Relaxed structures from a DFT study of these cases:
- the reaction O-H* + HfCp2Me2 → O-Hf(C5H5)2Me* + CH4 (HfCp2Me2 = bis(cyclopentadienyl)dimethylhafnium) at a full inhibitor layer of bis(dimethylamino)dimethylsilane (bound by SiMe2(NMe2)2 + H* → SiC4H12N* + C2H7N; 2.1 per nm²), less one molecule per cell, on amorphous SiO2 with 4.1 OH per nm²
- bis(cyclopentadienyl)dimethylhafnium adsorbed on a full inhibitor layer of bis(dimethylamino)dimethylsilane (bound by SiMe2(NMe2)2 + H* → SiC4H12N* + C2H7N; 2.1 per nm²), less one molecule per cell, on amorphous SiO2 with 4.1 OH per nm²
- the reaction O-[C4H12NSi]* + HfCp2Me2 → O-Hf(C5H5)2Me* + [C4H12NSi]Me (HfCp2Me2 = bis(cyclopentadienyl)dimethylhafnium) at a full inhibitor layer of bis(dimethylamino)dimethylsilane (bound by SiMe2(NMe2)2 + H* → SiC4H12N* + C2H7N; 2.1 per nm²), less one molecule per cell, on amorphous SiO2 with 4.1 OH per nm²
- the reaction O-[C4H12NSi]* + HfCp2Me2 → O-Hf(C5H5)2Me* + [C4H12NSi]Me (HfCp2Me2 = bis(cyclopentadienyl)dimethylhafnium) at a full inhibitor layer of bis(dimethylamino)dimethylsilane (bound by SiMe2(NMe2)2 + H* → SiC4H12N* + C2H7N; 2.1 per nm²) on amorphous SiO2 with 4.1 OH per nm²
- the reaction O-H* + HfCp2Me2 → O-Hf(C5H5)2Me* + CH4 (HfCp2Me2 = bis(cyclopentadienyl)dimethylhafnium) at a full inhibitor layer of bis(dimethylamino)dimethylsilane (bound by SiMe2(NMe2)2 + H* → SiC4H12N* + C2H7N; 2.1 per nm²) on amorphous SiO2 with 4.1 OH per nm²
- bis(cyclopentadienyl)dimethylhafnium adsorbed on a full inhibitor layer of bis(dimethylamino)dimethylsilane (bound by SiMe2(NMe2)2 + H* → SiC4H12N* + C2H7N; 2.1 per nm²) on amorphous SiO2 with 4.1 OH per nm²

They can include metastable forms and reference structures, such as a clean host or a free molecule. Learned potentials proposed many of the starting structures, and made any amorphous part.

A slab (C20H50HfN2O60Si31), relaxed in r2SCAN+rVV10 with the first 34 atoms held:
164
Lattice="12.0481 0 0 -0.1842 12.0409 0 0 0 30" pbc="T T F"
H 6.495 8.504 6
H 1.397 2.37 6.221
H 5.891 4.253 6.189
H 11.44 11.547 6.236
O 0.269 11.591 6.618
O 0.771 2.226 6.933
O 8.161 3.645 7.092
H 10.633 4.226 7.212
Si 6.606 3.958 7.436
Si 6.571 8.685 7.449
Si 0.771 0.764 7.654
O 7.192 10.182 7.744
H 2.94 4.14 7.884
Si 9.444 3.98 8.027
O 5.941 2.668 8.148
O 7.549 7.546 8.092
O 5.076 8.57 8.086
O 2.237 0.405 8.21
O 6.488 5.182 8.481
O 9.145 0.083 8.704
O 11.695 0.874 8.784
O 9.067 5.368 8.81
O 3.884 10.753 8.875
O 9.703 2.679 8.951
Si 7.654 6.183 8.968
Si 7.948 10.878 9.001
Si 3.326 0.06 9.346
Si 10.2 1.178 9.301
Si 4.285 9.267 9.312
O 8.806 9.659 9.647
O 2.968 8.441 9.835
O 6.863 11.426 10.101
O 5.329 9.28 10.562
O 2.308 11.819 10.685
Si 3.023 4.296 9.331
O 3.017 5.891 9.472
O 4.472 1.163 9.661
Si 5.366 2.512 9.662
O 4.392 3.747 9.991
O 1.816 3.585 10.147
O 7.316 6.456 10.523
Si 2.849 7.024 10.58
O 6.56 2.618 10.768
O 10.346 1.078 10.898
Si 9.187 9.486 11.224
O 1.404 6.794 11.283
O 11.743 3.263 11.534
O 10.653 10.042 11.53
O 4.129 7.037 11.59
Si 1.313 3.311 11.664
O 9.013 7.97 11.73
Si 7.09 11.492 11.708
O 9.066 3.162 11.824
Si 10.489 2.326 11.916
Si 4.972 8.401 11.92
O 7.976 0.854 12.031
Si 7.605 2.417 11.988
Si 7.67 7.09 11.962
Si 2.002 0.283 12.14
O 8.136 10.342 12.109
O 1.965 1.919 12.218
O 0.318 11.812 12.371
O 6.409 7.968 12.515
O 1.712 4.578 12.629
Si 1.175 6.122 12.749
O 5.845 11.373 12.732
Si 11.399 10.621 12.846
O 4 9.265 12.874
O 7.98 5.971 13.061
O 2.75 11.614 13.263
O 10.759 1.82 13.402
O 11.721 6.109 13.364
O 0.215 9.359 13.375
O 7.06 2.779 13.464
H 9.322 3.864 13.552
O 1.939 7.188 13.726
O 10.346 11.27 13.916
Si 3.367 10.282 13.965
Si 1.137 8.473 14.374
Si 5.939 11.344 14.388
Si 10.309 0.748 14.538
O 9.321 4.212 14.454
Si 8.6 5.663 14.524
H 7.982 10.412 14.468
O 8.742 1.077 14.818
Si 7.359 1.936 14.855
Si 11.321 6.451 14.933
O 9.732 6.759 14.944
O 2.28 9.495 14.885
O 7.12 10.361 14.896
O 4.554 10.738 14.949
O 6.21 0.798 14.96
H 1.491 2.809 15.135
H 4.675 6.243 15.057
H 5.339 7.876 15.075
H 2.526 4.213 15.416
O 0.102 7.784 15.418
O 7.461 5.597 15.651
C 5.034 7.041 15.712
O 11.222 0.871 15.837
C 1.899 3.465 15.908
O 11.687 5.229 15.889
H 7.294 3.843 16.022
O 7.184 2.884 16.135
H 11.299 1.75 16.329
H 4.205 7.385 16.333
H 7.9 8.489 16.456
H 2.55 2.867 16.551
Si 6.5 6.49 16.706
Si 0.538 4.271 16.871
H 9.703 4.035 17.034
H 4.092 5.093 17.249
H 4.986 9.52 17.183
C 7.593 7.867 17.3
N 11.497 3.015 17.441
H 2.674 10.83 17.399
H 7.02 10.975 17.482
H 4.998 3.634 17.687
C 10.137 3.412 17.814
H 8.504 7.491 17.773
H 3.751 1.197 17.929
H 6.474 1.478 17.912
H 9.508 2.523 17.921
H 1.768 6.15 17.909
C 4.805 4.68 17.961
N 6.023 5.468 17.985
H 7.08 8.512 18.013
C 4.365 9.55 18.063
H 1.056 1.874 18.203
C 3.135 10.236 18.172
C 1.159 5.318 18.274
C 6.952 11.463 18.443
C 0.041 2.162 18.481
H 11.498 1.249 18.587
C 6.768 0.767 18.668
H 7.266 3.925 18.741
H 10.114 3.959 18.767
H 0.327 5.748 18.837
C 3.753 1.07 19.018
H 1.772 4.739 18.967
H 4.331 4.685 18.95
C 6.979 4.964 18.954
H 7.886 5.571 18.958
H 2.716 0.918 19.333
C 4.62 8.912 19.307
H 4.109 2.008 19.456
H 0.077 2.665 19.456
H 5.467 8.284 19.541
C 2.637 10.036 19.478
C 7.243 10.874 19.703
Hf 4.795 11.362 19.709
H 7.574 9.861 19.871
H 1.734 10.466 19.884
H 6.553 4.993 19.965
C 6.829 1.009 20.059
C 3.547 9.213 20.176
H 6.562 1.932 20.553
C 7.06 11.862 20.698
H 3.455 8.895 21.203
H 7.187 11.723 21.76
C 4.305 11.582 21.889
H 3.226 11.498 22.057
H 4.808 0.524 22.255
H 4.783 10.837 22.535

A slab (C20H50HfN2O60Si31), relaxed in r2SCAN+rVV10 with the first 34 atoms held:
164
Lattice="12.0481 0 0 -0.1842 12.0409 0 0 0 30" pbc="T T F"
H 6.495 8.504 6
H 1.397 2.37 6.221
H 5.891 4.253 6.189
H 11.44 11.547 6.236
O 0.269 11.591 6.618
O 0.771 2.226 6.933
O 8.161 3.645 7.092
H 10.633 4.226 7.212
Si 6.606 3.958 7.436
Si 6.571 8.685 7.449
Si 0.771 0.764 7.654
O 7.192 10.182 7.744
H 2.94 4.14 7.884
Si 9.444 3.98 8.027
O 5.941 2.668 8.148
O 7.549 7.546 8.092
O 5.076 8.57 8.086
O 2.237 0.405 8.21
O 6.488 5.182 8.481
O 9.145 0.083 8.704
O 11.695 0.874 8.784
O 9.067 5.368 8.81
O 3.884 10.753 8.875
O 9.703 2.679 8.951
Si 7.654 6.183 8.968
Si 7.948 10.878 9.001
Si 3.326 0.06 9.346
Si 10.2 1.178 9.301
Si 4.285 9.267 9.312
O 8.806 9.659 9.647
O 2.968 8.441 9.835
O 6.863 11.426 10.101
O 5.329 9.28 10.562
O 2.308 11.819 10.685
Si 3.02 4.295 9.33
O 3.013 5.89 9.467
O 4.474 1.163 9.661
Si 5.366 2.513 9.664
O 4.39 3.747 9.993
O 1.812 3.577 10.14
O 7.319 6.454 10.527
Si 2.846 7.023 10.575
O 6.559 2.625 10.772
O 10.342 1.081 10.899
Si 9.181 9.481 11.227
O 1.398 6.796 11.273
O 11.741 3.262 11.533
O 10.648 10.036 11.535
O 4.13 7.034 11.582
Si 1.312 3.308 11.66
O 9.001 7.968 11.746
Si 7.082 11.497 11.704
O 9.062 3.162 11.84
Si 10.487 2.328 11.918
Si 4.963 8.403 11.918
O 7.969 0.857 12.025
Si 7.597 2.421 11.997
Si 7.657 7.084 11.973
Si 2.004 0.28 12.143
O 8.131 10.345 12.112
O 1.965 1.917 12.216
O 0.317 11.81 12.361
O 6.398 7.97 12.52
O 1.712 4.58 12.616
Si 1.168 6.121 12.737
O 5.826 11.372 12.712
Si 11.408 10.614 12.843
O 3.984 9.257 12.869
O 7.937 5.968 13.087
O 11.711 6.107 13.343
O 2.743 11.606 13.271
O 10.772 1.816 13.403
O 0.227 9.356 13.368
O 7.043 2.775 13.472
H 9.302 3.866 13.579
O 1.937 7.185 13.71
O 10.367 11.263 13.924
Si 3.363 10.272 13.973
H 4.862 6.331 14.225
H 7.907 10.303 14.208
Si 1.136 8.463 14.373
Si 5.934 11.337 14.369
Si 10.294 0.739 14.522
O 9.278 4.204 14.485
Si 8.564 5.663 14.554
O 8.727 1.05 14.771
H 4.717 4.659 14.755
O 7.165 10.387 14.819
O 6.191 0.789 14.948
Si 7.351 1.913 14.855
H 1.089 2.642 14.936
Si 11.309 6.443 14.916
O 9.72 6.748 14.927
O 2.283 9.477 14.894
O 4.563 10.715 14.943
C 4.686 5.697 15.098
H 2.379 3.827 15.171
O 0.1 7.765 15.403
H 3.677 5.917 15.454
C 1.664 3.185 15.69
O 7.462 5.621 15.714
O 11.686 5.205 15.849
O 11.158 0.892 15.859
H 6.423 8.43 15.988
H 7.437 3.76 16.121
O 7.231 2.816 16.169
H 2.235 2.449 16.261
H 11.184 1.775 16.351
Si 5.974 6.035 16.387
H 9.017 9.281 16.383
Si 0.521 4.174 16.764
C 6.105 7.825 16.841
H 4.128 3.925 16.999
H 11.023 10.958 17.017
H 9.727 4.263 17.142
H 5.138 8.208 17.179
C 9.754 9.126 17.156
H 7.091 10.597 17.243
H 9.176 0.426 17.501
N 11.413 3.048 17.467
C 10.811 10.011 17.492
H 2.142 5.831 17.616
H 6.825 7.989 17.647
H 5.353 2.97 17.846
C 4.817 3.927 17.843
N 5.73 5.05 17.757
C 10.126 3.598 17.906
H 9.169 7.156 18.01
C 9.84 8.002 18.006
H 9.405 2.79 18.06
C 1.385 5.18 18.062
H 0.904 1.785 18.18
C 7.391 11.067 18.167
C 8.582 0.017 18.305
C 11.98 2.166 18.498
C 11.549 9.422 18.545
H 0.666 5.823 18.576
H 11.324 1.304 18.651
H 4.224 3.991 18.765
H 10.219 4.158 18.849
H 1.886 4.558 18.806
H 7.349 5.929 18.778
H 7.267 4.16 18.906
C 6.667 5.081 18.866
C 10.943 8.191 18.872
H 0.359 9.854 19.037
Hf 9.257 10.011 19.431
C 6.857 10.809 19.449
H 0.052 2.68 19.461
C 8.664 0.363 19.673
H 11.237 7.533 19.676
H 6.086 10.091 19.681
H 6.142 5.18 19.825
H 9.348 1.072 20.115
H 7.401 7.913 20.107
C 7.536 11.625 20.379
C 8.239 8.401 20.617
H 11.294 11.544 20.752
H 8.938 7.611 20.911
C 10.613 10.742 21.062
H 11.242 9.924 21.431
H 7.385 11.63 21.448
H 7.826 8.84 21.533
H 10.036 11.128 21.909

A slab (C20H50HfN2O60Si31), relaxed in r2SCAN+rVV10 with the first 34 atoms held:
164
Lattice="12.0481 0 0 -0.1842 12.0409 0 0 0 30" pbc="T T F"
H 6.495 8.504 6
H 1.397 2.37 6.221
H 5.891 4.253 6.189
H 11.44 11.547 6.235
O 0.269 11.591 6.618
O 0.771 2.226 6.933
O 8.161 3.645 7.092
H 10.633 4.226 7.212
Si 6.606 3.958 7.436
Si 6.571 8.685 7.449
Si 0.771 0.764 7.654
O 7.192 10.182 7.744
H 2.94 4.14 7.884
Si 9.444 3.98 8.027
O 5.941 2.668 8.148
O 7.549 7.546 8.092
O 5.076 8.57 8.086
O 2.237 0.405 8.21
O 6.488 5.182 8.481
O 9.145 0.083 8.704
O 11.695 0.874 8.784
O 9.067 5.368 8.81
O 3.884 10.753 8.875
O 9.703 2.679 8.951
Si 7.654 6.183 8.968
Si 7.948 10.878 9.001
Si 3.326 0.06 9.346
Si 10.2 1.178 9.301
Si 4.285 9.267 9.312
O 8.806 9.659 9.647
O 2.968 8.441 9.835
O 6.863 11.426 10.101
O 5.329 9.28 10.562
O 2.308 11.819 10.685
Si 3.017 4.303 9.336
O 3.02 5.898 9.478
O 4.479 1.161 9.665
Si 5.37 2.515 9.663
O 4.386 3.742 9.994
O 1.803 3.622 10.169
O 7.329 6.461 10.526
Si 2.846 7.027 10.59
O 6.585 2.644 10.749
O 10.346 1.076 10.905
Si 9.191 9.491 11.219
O 1.41 6.79 11.311
O 10.662 10.064 11.461
O 11.769 3.22 11.601
O 4.133 7.041 11.594
Si 1.336 3.32 11.695
O 9.02 7.981 11.749
Si 7.088 11.499 11.703
O 9.104 3.142 11.878
Si 4.975 8.405 11.923
O 7.964 0.864 12.016
Si 10.515 2.281 11.976
Si 7.621 2.434 11.978
Si 7.679 7.089 11.968
Si 2.017 0.312 12.129
O 8.141 10.349 12.111
O 2.042 1.944 12.211
O 0.301 11.914 12.318
O 6.416 7.97 12.516
O 1.71 4.587 12.67
Si 11.433 10.667 12.749
O 5.836 11.368 12.713
Si 1.165 6.125 12.783
O 4.01 9.258 12.892
O 7.976 5.964 13.068
O 0.363 9.448 13.176
O 2.741 11.601 13.234
O 7.039 2.807 13.437
O 11.704 6.115 13.395
O 10.786 1.769 13.475
H 9.393 3.87 13.655
O 1.915 7.207 13.757
O 10.362 11.231 13.843
H 4.883 5.462 14.01
Si 3.374 10.298 13.964
H 7.85 10.246 14.192
Si 1.137 8.558 14.285
Si 5.933 11.362 14.371
O 9.321 4.242 14.544
Si 10.258 0.666 14.557
Si 8.566 5.681 14.554
O 8.69 1.054 14.733
H 3.588 1.612 14.703
Si 7.33 1.936 14.809
O 6.162 0.827 14.926
Si 11.289 6.589 14.927
O 9.686 6.797 14.948
O 2.276 9.53 14.886
O 7.177 10.451 14.852
O 4.554 10.762 14.944
H 4.843 4.037 15.043
C 4.705 5.12 15.035
H 5.768 8.151 15.043
H 2.378 2.852 15.1
H 3.659 5.329 15.27
O -0.041 8.027 15.254
H 2.026 1.14 15.422
C 2.809 1.899 15.403
O 7.421 5.627 15.671
H 9.748 9.906 15.873
O 10.955 0.671 15.984
O 11.839 5.558 16.028
O 7.175 2.868 16.104
H 7.472 3.79 16.05
C 5.715 7.839 16.087
Si 5.86 6 16.19
H 3.236 1.986 16.4
H 2.501 6.96 16.486
H 4.766 8.195 16.495
H 6.525 8.361 16.599
C 9.866 9.973 16.942
H 2.473 4.131 17.118
H -0.069 9.379 17.228
H 0.993 3.215 17.378
H 10.78 3.233 17.405
H 4.812 3.601 17.35
C 1.945 7.006 17.427
Si 0.619 5.688 17.463
H 9.768 5.79 17.488
H 1.574 8.022 17.555
H 7.868 10.684 17.622
H 8.367 2.125 17.681
C 1.547 4.097 17.695
C 11.044 9.695 17.656
H 1.261 11.337 17.667
N 5.662 5.47 17.801
Hf 10.809 0.143 17.916
C 8.88 10.396 17.868
H 1.442 1.022 18.028
C 10.471 2.607 18.229
C 5.223 4.147 18.197
H 2.679 6.809 18.215
C 0.976 0.067 18.288
C 9.196 2.004 18.36
C 10.054 6.002 18.517
H 6.051 3.55 18.604
H 6.59 7.188 18.591
H 1.834 3.969 18.743
N 11.492 6.031 18.66
H 9.613 6.97 18.796
C 6.237 6.207 18.911
H 4.447 4.218 18.971
C 10.79 9.911 19.033
H 9.606 5.225 19.153
C 9.449 10.318 19.166
C 11.262 2.193 19.32
H 1.061 11.892 19.327
H 7.087 5.67 19.353
C 9.198 1.238 19.544
H 0.24 2.46 19.504
H 5.492 6.357 19.704
H 11.504 9.791 19.833
H 8.362 0.67 19.92
C 11.917 6.227 20.028
C 10.479 1.331 20.128
H 0.958 6.295 20.094
H 8.95 10.549 20.093
H 11.503 7.157 20.44
H 11.592 5.401 20.677
H 10.811 0.836 21.029

A slab (C19H46HfN2O60Si31), relaxed in r2SCAN+rVV10 with the first 34 atoms held:
159
Lattice="12.0481 0 0 -0.1842 12.0409 0 0 0 30" pbc="T T F"
H 6.495 8.504 6
H 1.397 2.37 6.221
H 5.891 4.253 6.189
H 11.44 11.547 6.235
O 0.269 11.591 6.618
O 0.771 2.226 6.933
O 8.161 3.645 7.092
H 10.633 4.226 7.212
Si 6.606 3.958 7.436
Si 6.571 8.685 7.449
Si 0.771 0.764 7.654
O 7.192 10.182 7.744
H 2.94 4.14 7.884
Si 9.444 3.98 8.027
O 5.941 2.668 8.148
O 7.549 7.546 8.092
O 5.076 8.57 8.086
O 2.237 0.405 8.21
O 6.488 5.182 8.481
O 9.145 0.083 8.704
O 11.695 0.874 8.784
O 9.067 5.368 8.81
O 3.884 10.753 8.875
O 9.703 2.679 8.951
Si 7.654 6.183 8.968
Si 7.948 10.878 9.001
Si 3.326 0.06 9.346
Si 10.2 1.178 9.301
Si 4.285 9.267 9.312
O 8.806 9.659 9.647
O 2.968 8.441 9.835
O 6.863 11.426 10.101
O 5.329 9.28 10.562
O 2.308 11.819 10.685
Si 3.02 4.298 9.337
O 3.038 5.895 9.469
O 4.481 1.159 9.664
Si 5.374 2.512 9.667
O 4.386 3.737 9.996
O 1.804 3.622 10.173
O 7.312 6.467 10.519
Si 2.854 7.023 10.579
O 6.578 2.641 10.77
O 10.344 1.066 10.903
Si 9.187 9.479 11.216
O 1.41 6.784 11.279
O 10.67 10.027 11.444
O 11.759 3.207 11.601
O 4.128 7.044 11.597
Si 1.325 3.316 11.695
O 9.005 7.971 11.749
Si 7.088 11.494 11.703
O 9.103 3.129 11.89
Si 4.965 8.412 11.924
O 7.971 0.856 12.012
Si 10.513 2.261 11.984
Si 7.619 2.421 11.996
Si 7.658 7.088 11.964
Si 2.012 0.308 12.131
O 8.143 10.345 12.108
O 2.026 1.94 12.222
O 0.301 11.885 12.299
O 6.404 7.976 12.521
O 1.685 4.588 12.668
Si 1.149 6.131 12.748
Si 11.442 10.631 12.728
O 5.832 11.379 12.713
O 3.991 9.274 12.876
O 7.935 5.945 13.049
O 0.366 9.417 13.175
O 11.674 6.168 13.315
O 2.724 11.62 13.265
O 10.792 1.733 13.476
O 7.062 2.775 13.472
H 9.37 3.881 13.594
O 1.916 7.189 13.734
H 4.983 5.48 13.828
O 10.365 11.184 13.816
Si 3.36 10.299 13.968
H 7.855 10.242 14.2
Si 1.14 8.53 14.286
Si 5.924 11.35 14.371
Si 10.271 0.61 14.544
O 9.347 4.253 14.486
Si 8.56 5.674 14.524
O 8.7 0.974 14.717
H 4.961 3.977 14.743
Si 7.369 1.892 14.837
C 4.77 5.049 14.811
O 7.139 10.389 14.828
Si 11.254 6.584 14.863
O 9.657 6.824 14.889
O 2.274 9.508 14.886
O 4.543 10.756 14.944
O 6.178 0.804 14.957
H 3.706 5.194 15.002
H 5.893 8.138 15.134
O -0.024 7.979 15.262
O 7.438 5.595 15.661
H 10.077 9.728 15.759
H 2.101 3.589 15.884
O 11.731 5.465 15.895
O 10.967 0.587 15.97
H 7.544 3.736 16.1
Si 5.834 5.876 16.088
C 5.642 7.716 16.109
O 7.304 2.8 16.155
H 2.561 6.595 16.169
H 4.619 8.008 16.354
H 0.668 2.798 16.538
C 1.455 3.521 16.766
H 6.31 8.193 16.83
C 9.983 9.813 16.829
H 4.392 3.59 17.036
Si 0.742 5.2 17.132
H 7.904 10.566 17.08
H 10.164 2.984 17.199
C 2.115 6.464 17.157
H 1.755 7.438 17.496
H -0.068 9.171 17.548
C 8.84 10.273 17.53
H 1.189 11.176 17.503
H 2.064 3.119 17.578
N 5.608 5.191 17.635
H 9.991 5.644 17.678
H 2.926 6.156 17.823
C 10.986 9.521 17.77
C 4.919 3.951 17.917
Hf 10.587 12.027 17.882
C 10.159 2.407 18.113
H 1.434 0.769 18.159
H 8.082 1.607 18.164
H 5.615 3.165 18.234
C 0.747 11.844 18.25
H 6.921 6.585 18.511
C 9.065 1.653 18.609
N 11.865 5.325 18.567
H 4.181 4.092 18.721
C 10.461 5.665 18.661
C 6.394 5.662 18.76
H 0.188 2.62 18.856
C 9.133 10.212 18.913
C 11.252 2.205 18.974
H 7.146 4.919 19.062
H 10.317 6.671 19.081
C 10.465 9.779 19.064
H 1.003 11.435 19.233
H 9.931 4.949 19.302
H 5.755 5.863 19.63
H 1.53 5.01 19.742
H 8.45 10.453 19.71
C 9.483 1.032 19.812
C 0.479 5.29 19.851
C 10.838 1.347 20.024
H 10.996 9.657 19.996
H 0.447 6.268 20.355
H 8.868 0.426 20.457
H 0.009 4.556 20.519
H 11.456 1.002 20.839

A slab (C8H34N2O60Si31), relaxed in r2SCAN+rVV10 with the first 34 atoms held:
135
Lattice="12.0481 0 0 -0.1842 12.0409 0 0 0 27.5" pbc="T T F"
H 6.495 8.504 6
H 1.397 2.37 6.221
H 5.891 4.253 6.189
H 11.44 11.547 6.235
O 0.269 11.591 6.618
O 0.771 2.226 6.933
O 8.161 3.645 7.092
H 10.633 4.226 7.212
Si 6.606 3.958 7.436
Si 6.571 8.685 7.449
Si 0.771 0.764 7.654
O 7.192 10.182 7.743
H 2.94 4.14 7.884
Si 9.444 3.98 8.027
O 5.941 2.668 8.148
O 7.549 7.546 8.092
O 5.076 8.57 8.086
O 2.237 0.405 8.21
O 6.488 5.182 8.481
O 9.145 0.083 8.704
O 11.695 0.874 8.784
O 9.067 5.368 8.81
O 3.884 10.753 8.875
O 9.703 2.679 8.951
Si 7.654 6.183 8.968
Si 7.948 10.878 9
Si 3.326 0.06 9.347
Si 10.2 1.178 9.301
Si 4.285 9.267 9.312
O 8.806 9.659 9.647
O 2.968 8.441 9.835
O 6.863 11.426 10.101
O 5.329 9.28 10.562
O 2.308 11.819 10.685
Si 3.019 4.295 9.331
O 3.007 5.89 9.474
O 4.472 1.165 9.662
Si 5.366 2.515 9.664
O 4.39 3.749 9.991
O 1.812 3.58 10.145
O 7.32 6.452 10.525
Si 2.844 7.025 10.58
O 6.555 2.633 10.776
O 10.342 1.074 10.898
Si 9.187 9.486 11.224
O 1.397 6.805 11.283
O 11.74 3.253 11.533
O 10.658 10.033 11.52
O 4.127 7.038 11.586
Si 1.309 3.306 11.662
O 9.011 7.971 11.735
Si 7.086 11.491 11.708
O 9.069 3.159 11.836
Si 10.488 2.317 11.921
Si 4.967 8.403 11.92
O 7.968 0.857 12.019
Si 7.604 2.42 11.992
Si 7.67 7.09 11.964
Si 2.003 0.282 12.14
O 8.143 10.348 12.109
O 1.969 1.919 12.218
O 0.315 11.816 12.351
O 6.404 7.963 12.513
O 1.69 4.581 12.623
Si 1.153 6.123 12.741
O 5.841 11.367 12.73
Si 11.417 10.61 12.828
O 3.995 9.258 12.879
O 7.972 5.974 13.072
O 11.69 6.127 13.341
O 0.247 9.353 13.342
O 2.734 11.603 13.267
O 10.771 1.804 13.406
O 7.075 2.777 13.477
H 9.305 3.863 13.573
H 5.227 5.493 13.566
O 1.926 7.166 13.736
O 10.38 11.244 13.919
Si 3.363 10.277 13.973
Si 1.133 8.465 14.37
Si 5.936 11.341 14.391
Si 10.312 0.718 14.527
H 4.857 4.036 14.472
O 9.309 4.213 14.474
C 4.822 5.125 14.511
Si 8.562 5.655 14.549
H 7.985 10.425 14.458
H 3.777 5.44 14.554
O 8.736 1.007 14.759
Si 7.38 1.9 14.849
O 6.194 0.807 14.946
H 1.061 2.674 14.89
Si 11.3 6.45 14.919
O 2.28 9.476 14.892
O 7.127 10.377 14.891
O 4.547 10.743 14.948
O 9.707 6.733 14.984
H 5.849 8.139 15.078
H 2.42 3.766 15.19
O 0.071 7.793 15.398
C 1.653 3.158 15.67
O 7.403 5.585 15.66
O 11.722 5.223 15.847
O 11.176 0.864 15.859
Si 5.756 5.855 15.938
C 5.554 7.69 16.027
H 7.509 3.748 16.103
H 2.16 2.369 16.231
O 7.299 2.806 16.166
H 4.514 7.964 16.222
H 11.203 1.741 16.346
H 4.541 3.333 16.577
Si 0.543 4.17 16.751
H 6.177 8.161 16.788
H 9.732 4.243 17.098
N 5.287 5.118 17.406
N 11.43 3.062 17.464
C 4.785 3.763 17.546
H 2.285 5.707 17.597
C 10.126 3.587 17.871
H 9.419 2.764 18.006
H 5.523 3.106 18.019
C 1.442 5.166 18.038
H 0.918 1.818 18.211
H 3.879 3.758 18.163
C 11.988 2.198 18.51
H 0.77 5.901 18.486
H 6.011 6.713 18.573
H 11.334 1.336 18.666
C 5.652 5.69 18.688
H 10.185 4.148 18.814
H 1.839 4.542 18.841
H 6.44 5.105 19.182
H 4.786 5.712 19.362
H 0.046 2.727 19.466
